Relaxed point defects in FeP4 (C2/c)

Each is one defect in a periodic cell, named by the atoms that it adds and removes. Nearby atoms may have rearranged, and its site needn't be the most stable one. Unless it was free, the lattice is the bulk crystal's, which may come from another functional.

One interstitial Co atom (CoFe16P64, atomic moments summing to 1.1 μB), loosely relaxed in r2SCAN:
81
Lattice="-10.0881 0 0.0082 0 10.3803 0 0.2287 0 -11.0643" pbc="T T T"
P -7.023 4.107 -10.797
P -1.999 4.115 -10.808
P -4.514 9.32 -10.794
P -9.59 9.366 -10.831
P -7.144 0.972 -10.502
P -2.105 0.974 -10.514
P -9.738 6.116 -10.527
P -4.615 6.152 -10.525
Co -8.311 7.684 -9.879
P -8.889 2.42 -8.768
P -3.846 2.419 -8.77
P -1.329 7.617 -8.765
P -6.362 4.444 -8.671
P -1.325 4.443 -8.681
P -6.354 7.598 -8.711
P -8.882 9.637 -8.679
P -3.843 9.638 -8.668
Fe -7.383 0.8 -8.292
Fe -2.347 0.797 -8.294
Fe -9.91 5.985 -8.285
Fe -4.856 5.977 -8.307
P -8.402 4.447 -7.919
P -3.361 4.442 -7.926
P -5.882 9.644 -7.913
P -0.831 9.633 -7.924
P -5.89 2.426 -7.826
P -0.844 2.424 -7.837
P -3.366 7.617 -7.828
P -8.398 7.58 -7.69
P -7.639 0.966 -6.072
P -2.595 0.967 -6.08
P -5.114 6.154 -6.083
P -0.077 6.157 -6.066
P -7.755 4.127 -5.799
P -2.711 4.125 -5.808
P -5.233 9.315 -5.796
P -0.195 9.322 -5.791
Fe -6.191 2.6 -5.528
Fe -1.146 2.603 -5.54
Fe -8.722 7.793 -5.477
Fe -3.669 7.788 -5.531
P -9.671 1.073 -5.257
P -4.628 1.073 -5.262
P -2.11 6.261 -5.264
P -7.144 6.258 -5.248
P -9.787 4.228 -4.984
P -4.742 4.23 -4.987
P -7.263 9.427 -4.971
P -2.224 9.426 -4.986
P -1.448 2.777 -3.251
P -6.484 2.771 -3.231
P -9.009 7.963 -3.201
P -3.959 7.962 -3.235
P -3.971 0.75 -3.145
P -9.015 0.751 -3.137
P -6.486 5.938 -3.147
P -1.449 5.944 -3.148
Fe -4.985 4.399 -2.768
Fe 0.055 4.399 -2.774
Fe -7.5 9.588 -2.759
Fe -2.462 9.597 -2.768
P -6.006 0.751 -2.387
P -0.971 0.767 -2.404
P -8.527 5.933 -2.399
P -3.486 5.939 -2.396
P -8.529 2.776 -2.297
P -3.488 2.776 -2.302
P -6 7.965 -2.297
P -0.97 7.969 -2.284
P -5.223 4.216 -0.551
P -0.198 4.199 -0.573
P -2.721 9.429 -0.553
P -7.772 9.441 -0.546
P -5.343 1.069 -0.263
P -0.322 1.109 -0.29
P -7.818 6.205 -0.293
P -2.823 6.255 -0.27
Fe -8.827 2.598 0
Fe -3.785 2.594 -0.002
Fe -6.248 7.781 -0.041
Fe -1.289 7.79 -0.006

One interstitial Co atom (CoFe16P64, charge +2, atomic moments summing to 1.1 μB), loosely relaxed in r2SCAN:
81
Lattice="-10.0881 0 0.0082 0 10.3803 0 0.2287 0 -11.0643" pbc="T T T"
Fe -0.997 7.787 -11.042
P -7.016 4.095 -10.797
P -2 4.109 -10.808
P -4.51 9.31 -10.797
P -9.611 9.42 -10.807
P -7.134 0.978 -10.49
P -2.111 0.973 -10.515
P -9.748 6.057 -10.519
P -4.602 6.14 -10.54
Co -8.389 7.667 -9.966
P -8.892 2.438 -8.763
P -3.85 2.436 -8.765
P -1.327 7.634 -8.75
P -1.332 4.446 -8.685
P -6.364 4.455 -8.677
P -3.85 9.648 -8.671
P -8.903 9.71 -8.665
P -6.409 7.614 -8.643
Fe -7.378 0.824 -8.28
Fe -2.349 0.806 -8.301
Fe -9.903 5.999 -8.294
Fe -4.872 6.019 -8.323
P -8.393 4.457 -7.915
P -3.365 4.465 -7.925
P -0.846 9.646 -7.904
P -5.888 9.671 -7.911
P -5.883 2.448 -7.817
P -0.846 2.435 -7.832
P -3.369 7.635 -7.832
P -8.428 7.602 -7.702
P -7.639 0.974 -6.059
P -2.599 0.969 -6.08
P -5.113 6.155 -6.075
P -0.076 6.159 -6.06
P -7.751 4.126 -5.796
P -2.708 4.131 -5.806
P -5.233 9.315 -5.792
P -0.198 9.329 -5.781
Fe -6.186 2.601 -5.524
Fe -1.149 2.599 -5.542
Fe -8.722 7.802 -5.493
Fe -3.672 7.789 -5.535
P -9.671 1.074 -5.251
P -4.626 1.073 -5.26
P -7.145 6.26 -5.255
P -2.108 6.266 -5.264
P -9.787 4.221 -4.995
P -4.736 4.226 -4.99
P -7.261 9.428 -4.969
P -2.226 9.428 -4.983
P -1.444 2.765 -3.257
P -6.481 2.755 -3.229
P -6.478 5.918 -3.152
P -8.999 7.948 -3.204
P -3.948 7.951 -3.231
P -9.016 0.74 -3.134
P -3.969 0.735 -3.142
P -1.437 5.933 -3.15
Fe -10.026 4.384 -2.777
Fe -4.976 4.384 -2.768
Fe -2.46 9.578 -2.76
Fe -7.495 9.56 -2.737
P -5.999 0.738 -2.38
P -0.971 0.755 -2.407
P -8.527 5.915 -2.421
P -3.473 5.928 -2.404
P -8.521 2.759 -2.297
P -3.479 2.758 -2.307
P -5.992 7.947 -2.306
P -0.949 7.961 -2.292
P -5.218 4.211 -0.557
P -0.2 4.176 -0.596
P -2.709 9.42 -0.551
P -7.798 9.462 -0.524
P -5.335 1.058 -0.259
P -0.335 1.135 -0.295
P -7.79 6.176 -0.338
P -2.8 6.248 -0.277
Fe -8.825 2.6 0.004
Fe -3.787 2.594 0.001
Fe -6.262 7.752 -0.044

One interstitial Co atom (CoFe32P128, charge -1), relaxed in r2SCAN:
161
Lattice="-10.0881 -10.3803 0.0082 10.0881 -10.3803 -0.0082 9.8594 0 11.0561" pbc="T T T"
Fe 1.261 -18.162 -0.002
Fe -1.253 -12.974 0
Fe 3.783 -12.975 -0.001
Fe 1.266 -7.782 -0.001
Fe 6.308 -7.784 -0.005
P 0.255 -1.033 0.222
P -2.211 -16.642 0.267
P 2.826 -16.643 0.265
P -4.73 -11.448 0.267
P 0.305 -11.443 0.268
P 5.343 -11.44 0.261
P -2.218 -6.259 0.268
P 2.835 -6.254 0.266
P -4.835 -14.603 0.544
P 0.193 -14.609 0.549
P 5.229 -14.614 0.541
P -2.325 -9.413 0.549
P 2.712 -9.411 0.546
P 7.755 -9.411 0.538
P -7.371 -9.417 0.558
P 0.154 -4.221 0.562
Co 1.641 -2.55 1.115
P 0.973 -18.352 2.297
P 3.493 -13.152 2.296
P 8.531 -13.159 2.293
P -1.549 -13.15 2.299
P -4.075 -7.966 2.301
P 0.971 -7.958 2.299
P 6.016 -7.965 2.295
P 3.5 -2.778 2.324
P -1.554 -16.325 2.393
P 3.487 -16.325 2.389
P -4.071 -11.124 2.391
P 0.967 -11.128 2.39
P 6.014 -11.131 2.384
P 11.083 -11.138 2.35
P -1.567 -5.945 2.397
P 3.487 -5.931 2.387
Fe 2.482 -19.959 2.766
Fe -0.053 -14.782 2.765
Fe 4.987 -14.783 2.759
Fe -2.569 -9.591 2.767
Fe 2.469 -9.59 2.762
Fe 7.517 -9.594 2.757
Fe -0.084 -4.434 2.795
Fe 5.005 -4.403 2.75
P 1.448 -16.325 3.138
P 6.487 -16.327 3.132
P -6.111 -11.122 3.14
P -1.07 -11.128 3.142
P 3.975 -11.127 3.135
P 9.043 -11.142 3.119
P 1.442 -5.934 3.143
P 6.496 -5.941 3.132
P 3.971 -18.348 3.234
P 1.448 -13.153 3.233
P 6.494 -13.153 3.232
P -3.592 -13.149 3.234
P -1.076 -7.964 3.234
P 3.968 -7.957 3.23
P 9.017 -7.971 3.227
P 1.469 -2.839 3.315
P -0.302 -14.606 4.983
P 4.741 -14.608 4.975
P 9.771 -14.613 4.99
P -2.826 -9.419 4.981
P 2.221 -9.418 4.98
P 7.264 -9.418 4.973
P 12.305 -9.418 4.972
P 4.74 -4.225 4.972
P 2.108 -16.639 5.26
P 7.15 -16.641 5.256
P -0.413 -11.448 5.265
P 4.631 -11.449 5.258
P 9.666 -11.45 5.258
P 2.107 -6.26 5.266
P 7.154 -6.26 5.256
P 4.627 -1.071 5.256
Fe 3.668 -18.165 5.532
Fe 1.149 -12.972 5.529
Fe 6.191 -12.976 5.529
Fe -1.377 -7.787 5.531
Fe 3.671 -7.787 5.529
Fe 8.716 -7.785 5.527
Fe 6.192 -2.595 5.525
Fe 11.219 -12.98 5.562
P 5.229 -19.694 5.793
P 2.71 -14.505 5.792
P 7.747 -14.505 5.8
P 0.188 -9.312 5.797
P 5.233 -9.313 5.794
P 10.274 -9.317 5.792
P 2.707 -4.125 5.806
P 7.753 -4.123 5.793
P 5.121 -16.536 6.076
P -2.445 -11.344 6.084
P 2.602 -11.344 6.081
P 7.643 -11.343 6.073
P 12.684 -11.343 6.075
P 0.074 -6.158 6.085
P 5.121 -6.154 6.075
P 10.166 -6.153 6.074
P 8.413 -17.984 7.81
P 0.851 -12.796 7.831
P 5.9 -12.796 7.813
P 10.936 -12.796 7.834
P 3.373 -7.613 7.828
P 8.418 -7.603 7.824
P 13.46 -7.605 7.819
P 5.894 -2.419 7.824
P 3.372 -14.819 7.909
P 8.411 -14.824 7.921
P 0.847 -9.632 7.925
P 5.893 -9.63 7.919
P 10.937 -9.628 7.915
P 15.978 -9.629 7.906
P 3.372 -4.442 7.922
P 8.415 -4.436 7.917
Fe 4.875 -16.362 8.293
Fe 9.919 -16.362 8.291
Fe 2.356 -11.172 8.294
Fe 7.399 -11.166 8.292
Fe 12.44 -11.168 8.294
Fe 4.871 -5.981 8.293
Fe 9.919 -5.976 8.293
Fe 7.391 -0.784 8.289
P 6.376 -14.82 8.671
P 11.422 -14.823 8.668
P 3.867 -12.796 8.749
P -1.198 -9.615 8.669
P 3.857 -9.637 8.675
P 8.901 -9.627 8.668
P 13.943 -9.627 8.665
P 6.376 -4.444 8.67
P 11.424 -4.434 8.66
P 6.372 -17.987 8.759
P 8.891 -12.798 8.763
P 13.939 -12.799 8.756
P 1.33 -7.61 8.767
P 6.372 -7.607 8.76
P 11.416 -7.605 8.758
P 8.889 -2.413 8.769
P 9.676 -16.536 10.507
P 2.1 -11.344 10.526
P 7.156 -11.335 10.514
P 12.196 -11.34 10.509
P 17.223 -11.338 10.498
P 4.626 -6.157 10.512
P 9.675 -6.155 10.508
P 14.726 -6.156 10.506
P 9.544 -19.669 10.771
P 7.048 -14.509 10.791
P 12.083 -14.506 10.788
P 4.522 -9.314 10.797
P 9.563 -9.303 10.791
P 14.6 -9.306 10.788
P 7.024 -4.124 10.792
P 12.124 -4.125 10.766
Fe 3.667 -12.982 10.977
Fe 8.548 -2.597 11.046
Fe 6.078 -7.786 11.057

One interstitial N atom (Fe16NP64, charge -3), loosely relaxed in r2SCAN:
81
Lattice="-10.0881 0 0.0082 0 10.3803 0 0.2287 0 -11.0643" pbc="T T T"
Fe -3.512 2.636 -11.051
P -7.515 6.344 -10.966
P -4.401 9.38 -10.883
P -1.957 4.143 -10.784
P -9.491 9.308 -10.794
P -6.987 4.151 -10.747
P -7.108 0.985 -10.519
P -2.041 0.993 -10.502
P -4.586 6.21 -10.518
P -9.655 6.185 -10.44
N -6.384 8.441 -9.4
P -8.896 2.408 -8.755
P -3.837 2.386 -8.756
P -6.735 6.959 -8.817
P -1.361 7.601 -8.761
P -8.868 9.59 -8.651
P -3.893 9.647 -8.703
P -6.336 4.317 -8.621
P -1.334 4.423 -8.649
Fe -7.41 0.813 -8.303
Fe -2.35 0.777 -8.292
Fe -4.874 5.875 -8.297
Fe 0.107 5.964 -8.244
P -6.005 9.522 -8.138
P -8.417 4.428 -7.897
P -3.364 4.412 -7.915
P -3.435 7.615 -7.876
P -0.843 9.627 -7.937
P -5.878 2.331 -7.781
P -0.85 2.409 -7.834
P -8.503 7.535 -7.67
P -7.615 0.948 -6.092
P -2.606 0.971 -6.073
P -5.119 6.169 -6.101
P -0.096 6.15 -6.041
P -5.192 9.397 -5.894
P -7.753 4.125 -5.785
P -2.712 4.118 -5.789
P -0.187 9.319 -5.8
Fe -3.644 7.787 -5.561
Fe -6.189 2.598 -5.504
Fe -1.139 2.602 -5.521
Fe -8.744 7.781 -5.481
P -9.653 1.077 -5.268
P -4.627 1.035 -5.197
P -7.152 6.259 -5.241
P -2.118 6.259 -5.247
P -9.783 4.231 -4.96
P -4.744 4.238 -4.974
P -7.218 9.418 -5.028
P -2.218 9.435 -5.002
P -3.938 8.005 -3.298
P -8.975 0.783 -3.159
P -6.453 2.798 -3.217
P -1.412 2.799 -3.208
P -8.98 7.961 -3.216
P -3.903 0.839 -3.135
P -6.505 5.959 -3.133
P -1.435 5.959 -3.129
Fe -10.014 4.421 -2.755
Fe -4.964 4.431 -2.752
Fe -7.478 9.635 -2.814
Fe -2.417 9.623 -2.781
P -5.961 0.783 -2.406
P -0.92 0.773 -2.398
P -3.475 5.987 -2.383
P -5.966 7.995 -2.377
P -8.501 2.813 -2.289
P -8.501 5.992 -2.296
P -0.935 7.988 -2.297
P -3.448 2.823 -2.242
P -7.698 9.461 -0.625
P -2.629 9.475 -0.577
P -5.192 4.264 -0.533
P -0.147 4.264 -0.536
P -5.3 1.112 -0.277
P -0.237 1.084 -0.261
P -2.78 6.277 -0.253
Fe -6.143 7.913 -0.199
Fe -8.789 2.631 0
Fe -1.228 7.808 0

One interstitial N atom (Fe16NP64, charge -1), loosely relaxed in r2SCAN:
81
Lattice="-10.0881 0 0.0082 0 10.3803 0 0.2287 0 -11.0643" pbc="T T T"
P -4.52 9.32 -10.853
P -1.994 4.132 -10.805
P -7.037 4.188 -10.78
P -9.524 9.286 -10.798
P -7.141 0.971 -10.536
P -2.094 0.971 -10.525
P -9.684 6.169 -10.493
P -4.638 6.215 -10.542
N -7.194 7.517 -9.866
P -8.899 2.41 -8.774
P -3.859 2.413 -8.779
P -1.336 7.606 -8.773
P -6.376 4.424 -8.662
P -1.343 4.437 -8.677
P -8.883 9.583 -8.655
P -3.867 9.613 -8.708
P -6.493 7.435 -8.405
Fe -7.401 0.772 -8.311
Fe -2.369 0.786 -8.306
Fe -4.886 5.982 -8.268
Fe 0.14 5.972 -8.271
P -8.427 4.435 -7.913
P -3.379 4.438 -7.929
P -5.896 9.624 -7.913
P -0.847 9.635 -7.925
P -5.906 2.409 -7.834
P -0.865 2.415 -7.847
P -3.378 7.616 -7.841
P -8.529 7.585 -7.608
P -7.661 0.96 -6.099
P -2.621 0.965 -6.093
P -5.137 6.147 -6.052
P -0.111 6.137 -6.053
P -7.78 4.117 -5.8
P -2.738 4.119 -5.804
P -5.248 9.318 -5.801
P -0.222 9.32 -5.789
Fe -6.21 2.593 -5.534
Fe -1.171 2.596 -5.546
Fe -8.787 7.783 -5.46
Fe -3.675 7.786 -5.543
P -9.694 1.079 -5.272
P -4.646 1.073 -5.263
P -2.132 6.251 -5.254
P -7.193 6.245 -5.227
P -9.813 4.218 -4.975
P -4.765 4.219 -4.976
P -7.3 9.422 -5.008
P -2.245 9.43 -4.995
P -3.95 7.969 -3.292
P -9.025 0.773 -3.163
P -6.499 2.788 -3.232
P -1.46 2.773 -3.236
P -9.021 7.941 -3.189
P -3.978 0.76 -3.148
P -6.525 5.94 -3.138
P -1.464 5.942 -3.139
Fe -4.996 4.407 -2.766
Fe 0.029 4.393 -2.784
Fe -7.521 9.636 -2.829
Fe -2.469 9.602 -2.78
P -6.02 0.768 -2.414
P -0.967 0.755 -2.399
P -3.504 5.955 -2.393
P -5.982 8.004 -2.433
P -8.547 2.794 -2.295
P -3.498 2.785 -2.297
P -8.539 5.932 -2.332
P -0.975 7.969 -2.286
P -7.732 9.454 -0.652
P -0.189 4.254 -0.551
P -2.71 9.434 -0.557
P -5.233 4.253 -0.539
P -5.339 1.079 -0.279
P -0.282 1.064 -0.266
P -2.831 6.273 -0.261
Fe -6.217 7.84 -0.3
P -7.827 6.391 -0.091
Fe -8.824 2.619 0.001
Fe -3.784 2.609 -0.008
Fe -1.269 7.793 0.001

One interstitial N atom (Fe16NP64, charge +1), loosely relaxed in r2SCAN:
81
Lattice="-10.0881 0 0.0082 0 10.3803 0 0.2287 0 -11.0643" pbc="T T T"
Fe -1.004 7.801 -11.04
P -9.539 9.368 -10.859
P -7.024 4.149 -10.786
P -1.988 4.127 -10.802
P -4.463 9.346 -10.828
P -7.105 1.007 -10.543
P -2.065 0.989 -10.528
P -4.609 6.174 -10.517
P -9.654 6.159 -10.447
P -6.289 7.824 -8.924
P -8.898 2.424 -8.778
P -3.844 2.426 -8.771
P -1.318 7.6 -8.755
P -8.754 9.727 -8.801
P -1.383 4.407 -8.68
P -6.399 4.487 -8.661
N -7.991 8.147 -8.687
P -3.778 9.666 -8.693
Fe -2.281 0.786 -8.314
Fe -7.359 0.852 -8.317
Fe -4.921 6.04 -8.295
Fe 0.098 5.897 -8.219
P -8.438 4.401 -7.889
P -3.401 4.456 -7.917
P -0.759 9.601 -7.918
P -5.791 9.765 -7.932
P -0.848 2.416 -7.83
P -5.883 2.468 -7.826
P -3.376 7.642 -7.816
P -8.728 7.308 -7.482
P -2.581 0.95 -6.092
P -7.635 0.966 -6.094
P -5.143 6.17 -6.065
P -0.145 6.07 -5.984
P -7.765 4.104 -5.771
P -2.733 4.115 -5.792
P -5.224 9.325 -5.81
P -0.183 9.315 -5.781
Fe -6.188 2.602 -5.523
Fe -1.151 2.59 -5.53
Fe -8.753 7.734 -5.464
Fe -3.673 7.788 -5.524
P -9.661 1.076 -5.262
P -4.617 1.077 -5.266
P -7.159 6.227 -5.197
P -2.15 6.24 -5.214
P -4.756 4.235 -4.974
P -7.267 9.412 -5.012
P -2.218 9.417 -4.989
P -9.793 4.184 -4.928
P -8.992 0.766 -3.152
P -3.946 0.76 -3.154
P -6.47 2.781 -3.225
P -1.435 2.778 -3.228
P -9.004 7.964 -3.16
P -3.949 7.971 -3.235
P -6.484 5.94 -3.103
P -1.448 5.939 -3.105
Fe -7.487 9.604 -2.789
Fe -2.442 9.598 -2.772
Fe -10.021 4.406 -2.732
Fe -4.976 4.409 -2.749
P -5.985 0.758 -2.41
P -0.946 0.763 -2.416
P -3.482 5.953 -2.364
P -8.513 2.787 -2.286
P -3.475 2.784 -2.296
P -8.523 5.949 -2.339
P -5.987 7.978 -2.322
P -0.959 7.971 -2.272
P -2.67 9.441 -0.557
P -7.713 9.453 -0.584
P -5.219 4.235 -0.533
P -0.174 4.244 -0.525
P -5.308 1.087 -0.288
P -0.278 1.102 -0.306
P -7.836 6.287 -0.225
P -2.803 6.271 -0.242
Fe -8.807 2.617 -0.002
Fe -3.763 2.606 -0.008
Fe -6.227 7.832 -0.045

One interstitial N atom (Fe16NP64, atomic moments summing to 1.1 μB), loosely relaxed in r2SCAN:
81
Lattice="-10.0881 0 0.0082 0 10.3803 0 0.2287 0 -11.0643" pbc="T T T"
Fe -8.601 2.635 -11.055
Fe -1.049 7.806 -11.059
P -4.527 9.351 -10.866
P -2.005 4.145 -10.802
P -7.044 4.206 -10.783
P -9.56 9.312 -10.766
P -7.143 1.019 -10.507
P -2.108 0.987 -10.524
P -9.698 6.176 -10.497
P -4.647 6.231 -10.543
N -7.193 7.531 -9.901
P -8.906 2.417 -8.764
P -3.862 2.419 -8.775
P -1.341 7.608 -8.772
P -6.383 4.429 -8.664
P -1.345 4.443 -8.677
P -3.878 9.612 -8.71
P -8.893 9.598 -8.636
P -6.496 7.447 -8.428
Fe -7.403 0.779 -8.296
Fe -2.377 0.785 -8.31
Fe -4.895 5.991 -8.278
Fe 0.14 5.977 -8.272
P -8.431 4.438 -7.914
P -3.38 4.443 -7.93
P -5.905 9.624 -7.911
P -0.855 9.634 -7.914
P -5.906 2.415 -7.829
P -0.871 2.414 -7.845
P -3.381 7.615 -7.848
P -8.529 7.589 -7.619
P -7.655 0.957 -6.077
P -2.619 0.96 -6.092
P -5.131 6.143 -6.058
P -0.104 6.132 -6.054
P -7.778 4.109 -5.806
P -2.732 4.115 -5.808
P -5.241 9.31 -5.798
P -0.217 9.312 -5.783
Fe -3.664 7.78 -5.554
Fe -6.205 2.586 -5.531
Fe -1.166 2.585 -5.545
Fe -8.774 7.779 -5.457
P -9.687 1.065 -5.262
P -4.641 1.068 -5.257
P -2.123 6.245 -5.26
P -7.189 6.232 -5.244
P -9.807 4.208 -4.979
P -4.757 4.211 -4.983
P -7.29 9.406 -4.99
P -2.238 9.425 -4.996
P -3.91 7.948 -3.315
P -6.495 2.768 -3.232
P -1.449 2.76 -3.236
P -6.526 5.896 -3.162
P -9.013 7.916 -3.181
P -9.016 0.749 -3.148
P -3.965 0.752 -3.142
P -1.45 5.928 -3.143
Fe -4.991 4.394 -2.772
Fe 0.038 4.378 -2.789
Fe -7.484 9.578 -2.755
Fe -2.461 9.591 -2.781
P -5.938 7.931 -2.511
P -0.961 0.741 -2.389
P -5.996 0.762 -2.389
P -3.488 5.936 -2.404
P -8.536 2.779 -2.288
P -3.488 2.778 -2.294
P -8.539 5.91 -2.341
P -0.967 7.957 -2.281
P -0.201 4.264 -0.555
P -2.715 9.446 -0.561
P -7.785 9.535 -0.589
P -5.242 4.268 -0.547
Fe -6.287 7.914 -0.383
P -5.337 1.105 -0.267
P -0.296 1.082 -0.253
P -2.837 6.29 -0.268
P -7.852 6.399 -0.11
Fe -3.791 2.625 -0.004
